Relaxed structures from a DFT study of these cases:
- a regular Si-Si bond with added NH near the interface of nitrided SiO2 on Si(001)
- a regular Si-Si bond near the interface of nitrided SiO2 on Si(001)

They can include metastable forms and reference structures, such as a clean host or a free molecule. Learned potentials proposed many of the starting structures, and made any amorphous part.

A periodic cell (H6N10O79Si169, charge +1, net moment 1 μB), relaxed in r2SCAN:
264
Lattice="12.1738 0 0 0 12.1738 0 0.1774 0.0424 29.7856" pbc="T T T"
O 0.751 5.761 0.13
O 4.869 9.829 0.175
O 7.228 2.575 0.323
Si 10.706 11.702 0.33
Si 1.625 0.27 0.362
Si 4.037 5.365 0.547
Si 8.777 3.03 0.563
Si 10.766 7.874 0.592
Si 6.369 10.346 0.603
Si 5.79 1.9 0.663
O 1.282 3.402 0.656
Si 8.488 6.986 0.734
Si 3.416 9.268 0.714
Si 0.08 6.333 1.552
Si 9.803 1.237 1.742
Si 1.419 2.191 1.748
Si 10.945 9.86 1.823
Si 4.864 3.652 1.905
Si 8.62 4.95 1.891
Si 3.76 7.274 1.872
Si 7.356 8.631 1.92
Si 6.111 0.018 2.003
Si 2.426 10.922 1.974
Si 11.655 1.814 3.105
Si 10.569 5.424 3.09
Si 1.844 6.738 3.122
Si 8.036 0.589 3.216
Si 3.092 2.948 3.247
Si 6.75 4.3 3.198
Si 5.56 7.897 3.243
Si 9.174 9.265 3.262
Si 0.603 10.283 3.251
Si 4.252 11.615 3.301
Si 7.389 2.449 4.536
Si 11.068 3.628 4.522
Si 2.439 4.861 4.484
Si 9.871 7.301 4.461
Si 0.042 12.176 4.543
Si 6.159 6.082 4.602
Si 1.262 8.483 4.594
Si 4.908 9.734 4.579
Si 3.71 1.224 4.686
Si 8.581 11.006 4.676
Si 5.586 1.825 5.944
Si 9.221 3.049 5.888
Si 0.674 4.251 5.913
Si 4.282 5.456 5.876
Si 8.036 6.693 5.874
Si 11.619 7.889 5.935
Si 3.097 9.108 5.935
Si 1.85 0.599 5.953
Si 6.728 10.351 5.954
Si 10.436 11.583 5.97
Si 9.813 1.241 7.295
Si 1.272 2.443 7.296
Si 4.928 3.652 7.268
Si 8.615 4.875 7.264
Si 0.075 6.066 7.294
Si 3.706 7.266 7.275
Si 7.385 8.501 7.266
Si 11.029 9.723 7.299
Si 2.487 10.94 7.285
Si 6.144 12.171 7.321
Si 7.993 0.595 8.645
Si 3.111 3.036 8.643
Si 6.762 4.264 8.611
Si 10.424 5.478 8.648
Si 5.544 7.869 8.619
Si 9.192 9.112 8.649
Si 0.689 10.318 8.65
Si 11.63 1.839 8.66
Si 1.907 6.661 8.668
Si 4.304 11.557 8.657
Si 3.677 1.212 10.009
Si 7.377 2.433 9.97
Si 11.046 3.672 10.011
Si 6.159 6.062 10.009
Si 9.8 7.289 10.024
Si 1.292 8.495 10.01
Si 4.904 9.693 9.976
Si 8.584 10.935 10.007
Si 0.075 12.157 9.982
Si 2.562 4.847 10.051
Si 5.536 1.822 11.308
Si 9.206 3.057 11.329
Si 6.729 10.285 11.319
Si 10.438 11.538 11.334
Si 1.86 0.593 11.392
Si 0.713 4.253 11.373
Si 7.971 6.638 11.38
Si 11.633 7.923 11.363
Si 3.099 9.092 11.391
Si 4.392 5.468 11.461
Si 9.852 1.225 12.624
Si 6.042 12.12 12.604
Si 0.126 6.108 12.685
Si 7.321 8.459 12.701
Si 11.008 9.735 12.743
Si 2.418 10.908 12.743
Si 1.289 2.436 12.759
Si 5.095 3.597 12.782
Si 8.639 4.831 12.768
Si 3.737 7.316 12.822
Si 7.962 0.503 13.768
Si 3.205 3.031 14.038
Si 10.526 5.454 14.033
Si 9.155 9.035 14.014
Si 4.255 11.515 14.047
Si 11.594 1.846 14.115
Si 1.855 6.721 14.145
Si 5.575 7.902 14.195
Si 0.604 10.347 14.185
Si 6.962 4.121 14.288
Si 8.426 10.899 15.182
Si 3.748 1.198 15.393
Si 2.546 4.831 15.375
Si 9.793 7.217 15.366
Si 12.15 0.037 15.524
Si 11.014 3.696 15.503
Si 6.201 5.99 15.545
Si 4.937 9.811 15.537
Si 7.673 1.954 15.551
Si 1.169 8.512 15.586
N 9.09 1.362 16.477
Si 9.974 11.989 16.494
Si 5.744 1.205 16.65
Si 1.828 0.918 16.749
Si 0.873 3.904 16.721
Si 8.948 4.333 16.717
Si 6.576 11.152 16.655
Si 4.178 5.806 16.766
Si 7.965 6.889 16.775
Si 3.161 8.872 16.806
Si 11.361 8.061 16.864
H 10.756 9.424 16.888
O 3.697 7.342 17.037
O 7.307 8.463 17.034
H 9.314 1.903 17.301
O 1.344 2.416 17.255
H 5.589 1.697 18.045
O 0.737 4.911 17.989
O 2.3 12.182 18.03
O 8.807 3.596 18.189
N 9.931 11.404 18.152
O 4.229 5.175 18.273
O 0.391 10.497 18.336
N 7.188 10.838 18.315
N 2.987 9.507 18.431
Si 7.052 9.127 18.511
Si 1.923 10.806 18.815
O 5.557 8.775 18.986
Si 8.456 11.776 19.022
Si 8.39 6.741 19.096
Si 11.16 10.634 19.138
O 8.227 1.234 19.212
Si 11.177 7.515 19.232
O 8.102 8.329 19.474
Si 8.303 2.826 19.55
Si 0.83 5.275 19.564
O 7.132 5.871 19.607
Si 4.072 8.786 19.596
N 9.943 6.264 19.71
O 0.418 6.847 19.715
Si 3.793 5.642 19.776
O 3.703 7.247 19.948
O 6.817 3.317 19.996
N 10.932 9.079 20.002
O 2.324 5.037 20.12
O 11.865 4.403 20.316
O 11.302 11.769 20.308
O 1.922 11.021 20.416
O 8.73 11.274 20.544
Si 6.507 4.788 20.625
Si 10.353 4.864 20.738
N 9.365 3.375 20.809
O 4.915 5.006 20.757
O 4.056 9.681 20.95
Si 10.069 11.749 21.363
Si 2.901 10.594 21.636
Si 10.709 9.077 21.743
O 7.335 5.034 21.995
O 9.843 0.965 22.059
O 9.41 8.24 22.215
Si 9.291 2.448 22.313
O 10.475 5.394 22.285
O 3.443 11.964 22.298
O 10.451 10.563 22.364
O 12.02 8.534 22.529
O 2.178 9.698 22.758
O 7.826 2.258 23.017
O 5.829 0.524 23.071
O 10.35 3.053 23.355
O 5.456 5.583 23.522
Si 7.054 5.675 23.451
Si 4.291 0.331 23.551
O 0.407 4.46 23.627
Si 10.974 4.523 23.564
O 7.477 7.228 23.605
Si 0.927 9.121 23.585
Si 8.776 8.2 23.718
Si 6.972 1.244 23.973
O 2.893 5.233 23.999
O 3.839 1.782 24.154
O 8.403 9.677 24.295
O 0.359 10.298 24.527
O 7.917 0.098 24.561
O 7.78 4.776 24.585
H 9.748 7.595 24.623
O 1.359 7.908 24.563
Si 1.569 4.645 24.723
Si 4.353 5.442 24.661
O 4.159 11.403 24.733
O 10.364 5.058 24.957
Si 8.738 11.023 25.143
O 10.291 11.486 25.076
O 6.177 1.969 25.228
Si 4.619 2.464 25.433
O 4.647 4.086 25.5
O 4.459 6.794 25.543
O 1.863 3.292 25.553
Si 8.971 4.636 25.68
Si 11.658 10.922 25.717
O 1.124 5.663 25.874
O 5.35 9.385 25.893
Si 0.875 7.231 25.951
Si 4.359 10.659 26.136
O 11.477 7.402 26.249
O 9.061 3.13 26.268
Si 5.238 7.864 26.479
O 0.362 12.033 26.492
O 2.973 10.029 26.715
O 8.368 10.772 26.697
O 6.711 7.337 26.809
N 3.768 2.039 26.896
O 8.698 5.633 26.902
O 11.236 9.864 26.857
Si 2.283 2.922 27.074
O 1.672 7.821 27.213
O 4.868 11.748 27.243
O 9.189 8.189 27.254
Si 10.788 8.397 27.31
O 10.802 1.467 27.487
Si 8.121 7.003 27.5
Si 9.402 2.251 27.593
O 1.158 2.003 27.745
Si 2.848 8.763 27.729
Si 12.25 0.825 27.76
H 7.271 1.333 27.771
O 4.276 7.98 27.784
N 8.236 1.039 27.868
Si 4.214 0.841 28.039
O 2.334 4.23 28.056
Si 8.447 11.538 28.119
O 9.553 3.295 28.846
O 11.325 8.122 28.8
O 9.868 11.311 28.898
O 2.959 0.394 28.971
O 5.349 1.477 29.008
O 7.304 10.828 29.024
O 7.906 6.808 29.078
H 5.122 5.606 29.173
O 2.543 9.202 29.244
N 0.221 0.085 29.348
Si 2.09 4.684 29.607

A periodic cell (H6N10O79Si169, charge +2), relaxed in r2SCAN:
264
Lattice="12.1738 0 0 0 12.1738 0 0.1774 0.0424 29.7856" pbc="T T T"
O 0.751 5.756 0.133
O 4.87 9.826 0.182
O 7.23 2.567 0.335
Si 10.708 11.703 0.323
Si 1.626 0.264 0.354
Si 4.036 5.364 0.541
Si 8.778 3.029 0.558
Si 10.767 7.876 0.587
Si 6.37 10.346 0.598
Si 5.788 1.897 0.657
O 1.287 3.396 0.655
Si 8.488 6.986 0.729
Si 3.413 9.267 0.707
Si 0.081 6.333 1.55
Si 9.806 1.237 1.748
Si 1.421 2.189 1.75
Si 10.943 9.86 1.826
Si 4.865 3.655 1.907
Si 8.618 4.95 1.895
Si 3.759 7.27 1.875
Si 7.356 8.629 1.924
Si 6.11 0.016 2.009
Si 2.425 10.921 1.978
Si 11.658 1.812 3.106
Si 10.568 5.424 3.088
Si 1.842 6.739 3.122
Si 8.037 0.587 3.214
Si 3.096 2.947 3.247
Si 6.751 4.298 3.197
Si 5.558 7.898 3.242
Si 0.6 10.286 3.25
Si 9.173 9.265 3.262
Si 4.252 11.612 3.302
Si 7.388 2.449 4.541
Si 11.069 3.629 4.524
Si 2.439 4.861 4.488
Si 9.871 7.298 4.465
Si 0.041 12.178 4.55
Si 6.16 6.081 4.605
Si 1.262 8.484 4.596
Si 4.909 9.731 4.586
Si 3.709 1.224 4.69
Si 8.58 11.007 4.68
Si 5.588 1.821 5.947
Si 9.223 3.048 5.889
Si 0.674 4.251 5.915
Si 4.282 5.456 5.877
Si 8.035 6.692 5.876
Si 11.618 7.89 5.936
Si 3.095 9.107 5.938
Si 1.85 0.598 5.957
Si 6.729 10.351 5.958
Si 10.435 11.581 5.973
Si 9.812 1.24 7.299
Si 1.273 2.443 7.3
Si 4.928 3.651 7.27
Si 8.615 4.873 7.267
Si 0.076 6.067 7.296
Si 3.706 7.265 7.279
Si 7.385 8.499 7.271
Si 11.027 9.722 7.303
Si 2.487 10.939 7.291
Si 6.143 12.17 7.326
Si 7.993 0.595 8.649
Si 3.112 3.036 8.644
Si 6.762 4.263 8.613
Si 10.423 5.48 8.649
Si 5.544 7.868 8.621
Si 11.631 1.837 8.662
Si 1.907 6.66 8.67
Si 9.192 9.111 8.652
Si 0.688 10.316 8.652
Si 4.305 11.555 8.661
Si 3.679 1.21 10.01
Si 7.377 2.433 9.974
Si 11.047 3.672 10.009
Si 6.16 6.061 10.011
Si 9.8 7.29 10.026
Si 1.292 8.493 10.012
Si 4.903 9.691 9.979
Si 8.583 10.934 10.01
Si 0.075 12.155 9.983
Si 2.565 4.846 10.051
Si 5.536 1.822 11.311
Si 9.208 3.059 11.33
Si 6.729 10.282 11.32
Si 10.44 11.537 11.336
Si 1.863 0.59 11.391
Si 0.715 4.252 11.37
Si 7.971 6.638 11.382
Si 11.632 7.921 11.365
Si 3.097 9.09 11.393
Si 4.391 5.466 11.462
Si 9.853 1.225 12.622
Si 6.042 12.117 12.603
Si 0.13 6.106 12.682
Si 7.322 8.459 12.704
Si 11.009 9.733 12.746
Si 2.419 10.906 12.744
Si 1.293 2.435 12.752
Si 5.098 3.599 12.783
Si 8.637 4.832 12.768
Si 3.737 7.315 12.822
Si 7.963 0.502 13.765
Si 3.205 3.029 14.038
Si 10.528 5.453 14.033
Si 9.155 9.035 14.017
Si 4.256 11.512 14.047
Si 11.602 1.844 14.111
Si 1.853 6.721 14.147
Si 5.573 7.902 14.197
Si 0.605 10.344 14.187
Si 6.965 4.118 14.293
Si 8.426 10.903 15.183
Si 3.752 1.197 15.391
Si 2.547 4.83 15.369
Si 9.794 7.214 15.366
Si 12.152 0.037 15.522
Si 7.67 1.955 15.546
Si 11.03 3.694 15.495
Si 6.202 5.99 15.545
Si 4.938 9.811 15.54
Si 1.167 8.509 15.588
N 9.098 1.38 16.465
Si 9.976 11.997 16.494
Si 5.745 1.207 16.652
Si 0.882 3.901 16.73
Si 8.966 4.339 16.728
Si 6.576 11.154 16.659
Si 1.832 0.914 16.752
Si 4.177 5.803 16.772
Si 7.959 6.902 16.777
Si 3.16 8.87 16.81
Si 11.359 8.061 16.868
H 10.753 9.425 16.879
O 3.697 7.34 17.029
O 7.311 8.472 17.034
H 9.303 1.905 17.303
O 1.352 2.413 17.255
H 5.59 1.708 18.043
O 0.741 4.911 17.991
O 2.304 12.176 18.027
N 9.93 11.409 18.148
O 8.803 3.604 18.191
O 4.225 5.171 18.275
O 0.389 10.498 18.331
N 7.188 10.841 18.315
N 2.984 9.503 18.431
Si 7.05 9.131 18.515
Si 1.921 10.803 18.817
O 5.554 8.777 18.979
Si 8.456 11.78 19.024
Si 8.387 6.741 19.104
Si 11.16 10.636 19.137
O 8.228 1.239 19.199
Si 11.176 7.516 19.237
O 8.101 8.329 19.474
Si 8.302 2.828 19.555
Si 0.83 5.276 19.569
O 7.128 5.87 19.605
Si 4.071 8.785 19.599
N 9.941 6.264 19.71
O 0.418 6.848 19.715
Si 3.792 5.64 19.782
O 3.705 7.245 19.946
O 6.816 3.317 19.994
N 10.93 9.081 20
O 2.322 5.036 20.123
O 11.862 4.402 20.312
O 11.301 11.772 20.304
O 1.919 11.017 20.416
O 8.731 11.28 20.544
Si 6.505 4.787 20.628
Si 10.352 4.863 20.741
N 9.365 3.375 20.809
O 4.914 5.004 20.759
O 4.056 9.683 20.949
Si 10.071 11.753 21.364
Si 2.899 10.595 21.638
Si 10.708 9.079 21.744
O 7.336 5.035 21.994
O 9.846 0.968 22.059
O 9.408 8.241 22.213
Si 9.291 2.449 22.316
O 10.475 5.397 22.284
O 3.44 11.966 22.296
O 10.452 10.565 22.363
O 12.019 8.534 22.526
O 2.178 9.696 22.758
O 7.824 2.258 23.015
O 5.827 0.526 23.068
O 10.347 3.058 23.358
Si 4.289 0.334 23.548
O 5.455 5.579 23.522
Si 7.053 5.676 23.45
O 0.407 4.462 23.625
Si 10.974 4.526 23.565
O 7.474 7.23 23.602
Si 0.927 9.119 23.584
Si 8.773 8.2 23.715
Si 6.97 1.245 23.971
O 2.893 5.232 23.999
O 3.838 1.785 24.152
O 8.401 9.678 24.292
O 0.356 10.295 24.525
O 7.914 0.099 24.561
O 7.781 4.778 24.584
H 9.744 7.595 24.621
O 1.358 7.907 24.562
Si 1.569 4.645 24.721
Si 4.352 5.442 24.66
O 4.158 11.407 24.732
O 10.366 5.063 24.958
Si 8.735 11.023 25.139
O 10.288 11.488 25.077
O 6.177 1.97 25.228
Si 4.619 2.466 25.43
O 4.644 4.087 25.504
O 4.458 6.794 25.541
O 1.858 3.29 25.552
Si 8.972 4.639 25.677
Si 11.655 10.921 25.713
O 1.124 5.662 25.876
Si 0.873 7.229 25.949
O 5.349 9.385 25.891
Si 4.359 10.659 26.131
O 11.476 7.401 26.249
O 9.064 3.132 26.266
Si 5.236 7.864 26.477
O 0.361 12.031 26.49
O 2.972 10.033 26.714
O 8.365 10.771 26.695
O 6.708 7.338 26.813
N 3.768 2.038 26.894
O 8.697 5.632 26.904
O 11.233 9.866 26.858
Si 2.283 2.921 27.069
O 1.668 7.822 27.214
O 4.871 11.745 27.244
O 9.188 8.189 27.261
Si 10.787 8.398 27.307
O 10.804 1.47 27.495
Si 8.12 7.003 27.497
Si 9.403 2.252 27.586
H 7.274 1.329 27.718
O 1.163 2 27.75
Si 2.845 8.764 27.722
Si 12.252 0.825 27.754
O 4.274 7.981 27.783
N 8.235 1.042 27.861
Si 4.215 0.839 28.033
O 2.334 4.228 28.054
Si 8.445 11.541 28.111
O 9.551 3.295 28.845
O 11.327 8.127 28.799
O 9.864 11.318 28.899
O 2.963 0.389 28.972
O 5.346 1.476 29.009
O 7.306 10.831 29.024
O 7.904 6.806 29.079
H 5.128 5.609 29.174
O 2.542 9.203 29.242
N 0.223 0.082 29.348
Si 2.089 4.68 29.602

A periodic cell (H6N10O79Si169), relaxed in r2SCAN:
264
Lattice="12.1738 0 0 0 12.1738 0 0.1774 0.0424 29.7856" pbc="T T T"
O 0.75 5.765 0.125
O 4.869 9.834 0.166
O 7.226 2.582 0.311
Si 10.705 11.703 0.335
Si 1.623 0.277 0.367
Si 8.776 3.034 0.566
Si 4.036 5.369 0.55
Si 10.766 7.876 0.595
Si 6.368 10.349 0.607
Si 5.79 1.905 0.666
O 1.28 3.408 0.653
Si 8.489 6.987 0.738
Si 3.418 9.271 0.718
Si 0.077 6.333 1.553
Si 9.8 1.239 1.737
Si 1.418 2.195 1.746
Si 10.947 9.862 1.819
Si 4.862 3.653 1.901
Si 8.62 4.952 1.888
Si 3.76 7.28 1.869
Si 7.355 8.634 1.916
Si 6.112 0.022 1.997
Si 2.426 10.924 1.97
Si 11.653 1.819 3.103
Si 10.569 5.427 3.091
Si 1.845 6.739 3.12
Si 8.035 0.593 3.217
Si 3.089 2.952 3.246
Si 6.748 4.305 3.198
Si 5.561 7.9 3.243
Si 9.174 9.268 3.26
Si 0.604 10.284 3.25
Si 4.251 11.621 3.299
Si 7.388 2.453 4.53
Si 11.065 3.63 4.52
Si 2.437 4.864 4.48
Si 9.87 7.306 4.457
Si 0.042 12.179 4.535
Si 6.157 6.086 4.599
Si 1.261 8.486 4.59
Si 4.906 9.739 4.572
Si 3.71 1.227 4.682
Si 8.582 11.009 4.671
Si 1.848 0.604 5.949
Si 5.584 1.831 5.942
Si 9.218 3.054 5.888
Si 0.673 4.255 5.911
Si 4.28 5.46 5.875
Si 8.036 6.697 5.872
Si 11.62 7.891 5.934
Si 3.097 9.111 5.931
Si 6.727 10.355 5.951
Si 10.437 11.588 5.967
Si 9.812 1.244 7.291
Si 1.27 2.447 7.293
Si 4.926 3.656 7.266
Si 8.613 4.879 7.261
Si 0.071 6.069 7.292
Si 3.704 7.27 7.272
Si 7.383 8.505 7.262
Si 11.028 9.727 7.295
Si 2.486 10.944 7.28
Si 6.143 12.176 7.315
Si 7.991 0.599 8.642
Si 3.108 3.039 8.641
Si 6.761 4.269 8.609
Si 10.423 5.48 8.648
Si 5.544 7.873 8.617
Si 9.191 9.117 8.647
Si 0.688 10.325 8.647
Si 11.628 1.844 8.659
Si 1.907 6.665 8.666
Si 4.302 11.563 8.653
Si 3.674 1.216 10.008
Si 7.376 2.437 9.968
Si 11.044 3.674 10.013
Si 6.157 6.065 10.008
Si 9.799 7.293 10.022
Si 1.29 8.501 10.007
Si 4.904 9.7 9.974
Si 8.583 10.941 10.005
Si 0.073 12.164 9.982
Si 2.558 4.85 10.052
Si 5.534 1.826 11.303
Si 9.203 3.06 11.33
Si 6.729 10.291 11.319
Si 10.436 11.544 11.334
Si 1.856 0.599 11.394
Si 0.71 4.256 11.376
Si 7.97 6.641 11.379
Si 11.634 7.928 11.361
Si 3.099 9.098 11.388
Si 4.393 5.471 11.458
Si 9.85 1.229 12.628
Si 6.04 12.128 12.605
Si 0.123 6.114 12.688
Si 7.32 8.462 12.698
Si 11.006 9.74 12.741
Si 2.416 10.912 12.743
Si 1.283 2.439 12.768
Si 5.092 3.598 12.782
Si 8.641 4.835 12.772
Si 3.735 7.322 12.818
Si 7.959 0.508 13.771
Si 3.205 3.037 14.038
Si 10.527 5.458 14.036
Si 9.155 9.038 14.01
Si 4.253 11.521 14.047
Si 11.583 1.853 14.121
Si 1.859 6.722 14.141
Si 5.575 7.905 14.19
Si 0.6 10.35 14.186
Si 6.958 4.128 14.284
Si 8.423 10.899 15.177
Si 3.744 1.204 15.395
Si 2.545 4.833 15.382
Si 9.787 7.224 15.362
Si 12.145 0.04 15.526
Si 10.992 3.7 15.516
Si 6.198 5.997 15.541
Si 4.936 9.813 15.534
Si 7.68 1.959 15.558
Si 1.171 8.512 15.584
N 9.079 1.343 16.493
Si 9.97 11.982 16.493
Si 5.746 1.206 16.644
Si 6.575 11.151 16.649
Si 1.821 0.925 16.745
Si 0.861 3.91 16.707
Si 8.939 4.341 16.715
Si 4.182 5.811 16.757
Si 7.972 6.871 16.772
Si 3.162 8.874 16.802
Si 11.362 8.06 16.857
H 10.764 9.426 16.892
O 3.697 7.346 17.046
O 7.298 8.454 17.032
H 9.339 1.91 17.288
O 1.334 2.421 17.253
H 5.592 1.687 18.044
O 0.731 4.912 17.987
O 2.293 12.189 18.031
O 8.82 3.585 18.191
N 9.931 11.396 18.154
O 4.235 5.178 18.269
O 0.392 10.495 18.339
N 7.186 10.836 18.311
N 2.989 9.513 18.43
Si 7.053 9.123 18.503
Si 1.924 10.811 18.811
O 5.56 8.776 18.994
Si 8.454 11.772 19.018
Si 8.394 6.744 19.085
Si 11.159 10.629 19.136
O 8.226 1.228 19.227
Si 11.18 7.511 19.225
Si 8.307 2.823 19.544
O 8.104 8.331 19.473
Si 0.831 5.273 19.558
O 7.136 5.876 19.608
Si 4.072 8.786 19.592
N 9.944 6.263 19.711
O 0.42 6.845 19.718
Si 3.795 5.644 19.768
O 3.701 7.248 19.949
O 6.822 3.318 19.994
N 10.935 9.074 20.003
O 2.326 5.036 20.115
O 11.869 4.403 20.32
O 11.301 11.763 20.309
O 1.924 11.026 20.414
O 8.727 11.266 20.543
Si 6.509 4.789 20.618
Si 10.354 4.863 20.735
N 9.367 3.373 20.809
O 4.917 5.008 20.753
O 4.053 9.679 20.951
Si 10.064 11.743 21.359
Si 2.9 10.595 21.632
Si 10.708 9.073 21.74
O 7.335 5.032 21.993
O 9.838 0.958 22.06
O 9.411 8.235 22.217
Si 9.294 2.444 22.308
O 10.474 5.39 22.285
O 3.444 11.964 22.298
O 10.447 10.558 22.363
O 12.018 8.533 22.533
O 2.175 9.702 22.757
O 7.829 2.257 23.02
O 5.83 0.525 23.07
O 10.354 3.046 23.353
Si 7.055 5.673 23.446
Si 4.292 0.33 23.55
O 5.457 5.581 23.52
O 0.409 4.457 23.626
Si 10.975 4.518 23.561
O 7.475 7.228 23.604
Si 0.925 9.125 23.585
Si 8.777 8.197 23.718
Si 6.974 1.244 23.973
O 2.894 5.235 23.998
O 3.839 1.781 24.154
O 8.405 9.674 24.297
O 0.359 10.302 24.526
O 7.913 0.093 24.559
O 7.783 4.775 24.581
H 9.745 7.588 24.624
O 1.362 7.913 24.563
Si 1.57 4.647 24.721
Si 4.355 5.443 24.659
O 4.161 11.401 24.731
O 10.366 5.051 24.956
Si 8.738 11.021 25.145
O 10.29 11.487 25.074
O 6.176 1.969 25.226
Si 4.618 2.464 25.434
O 4.648 4.086 25.497
O 4.462 6.795 25.538
O 1.867 3.295 25.552
Si 8.971 4.634 25.678
Si 11.658 10.925 25.717
O 1.123 5.667 25.87
O 5.352 9.386 25.893
Si 0.875 7.235 25.95
Si 4.36 10.66 26.137
O 11.478 7.404 26.246
O 9.057 3.129 26.269
Si 5.239 7.865 26.479
O 0.361 12.036 26.492
O 2.974 10.028 26.713
O 8.37 10.773 26.698
O 6.712 7.338 26.807
N 3.768 2.041 26.896
O 8.698 5.636 26.895
O 11.237 9.863 26.854
Si 2.283 2.925 27.076
O 1.673 7.823 27.212
O 9.189 8.19 27.246
O 4.866 11.752 27.241
Si 10.788 8.397 27.311
O 10.8 1.468 27.479
Si 8.123 7.005 27.5
Si 9.401 2.251 27.596
O 1.153 2.008 27.738
Si 2.848 8.764 27.731
Si 12.247 0.826 27.764
H 7.27 1.336 27.808
O 4.276 7.978 27.78
N 8.236 1.038 27.87
Si 4.214 0.844 28.043
O 2.334 4.234 28.055
Si 8.449 11.537 28.123
O 9.553 3.297 28.844
O 11.323 8.12 28.798
O 9.871 11.308 28.895
O 2.956 0.401 28.968
O 5.351 1.479 29.005
O 7.304 10.828 29.023
O 7.91 6.81 29.076
H 5.115 5.609 29.17
O 2.545 9.204 29.243
N 0.219 0.088 29.346
Si 2.091 4.689 29.609
